Relaxed crystal structures

Na2RuF6 (P-31m), relaxed in r2SCAN:
{"group": "P-31m", "cell": {"a": 5.402, "c": 4.663}, "sites": [["Na", "2c", "1/3", "2/3", 0], ["Ru", "1b", 0, 0, 0.5], ["F", "6k", 0.2927, 0, 0.2629]]}

NaCd2F5 (C2/c), relaxed in r2SCAN:
{"group": "C2/c", "cell": {"a": 12.217, "b": 5.433, "c": 7.267, "beta": 109.14}, "sites": [["Na", "4a", 0, 0, 0], ["Cd", "8f", 0.1731, 0.4736, 0.3322], ["F", "4e", 0, 0.2914, 0.25], ["F", "8f", 0.1512, 0.2503, 0.0421], ["F", "8f", 0.1659, 0.7512, 0.1043]]}

Na2U3F12 (P3), relaxed in PBEsol:
{"group": "P3", "cell": {"a": 6.121, "c": 7.353}, "sites": [["U", "1b", "1/3", "2/3", 0.12], ["U", "1b", "1/3", "2/3", 0.6276], ["U", "1c", "2/3", "1/3", 0.373], ["Na", "1c", "2/3", "1/3", 0.8667], ["Na", "1a", 0, 0, 0.9747], ["F", "3d", 0.387, 0.3071, 0.1311], ["F", "3d", 0.4056, 0.3278, 0.6118], ["F", "3d", 0.5974, 0.6872, 0.3698], ["F", "3d", 0.6063, 0.7059, 0.8771]]}
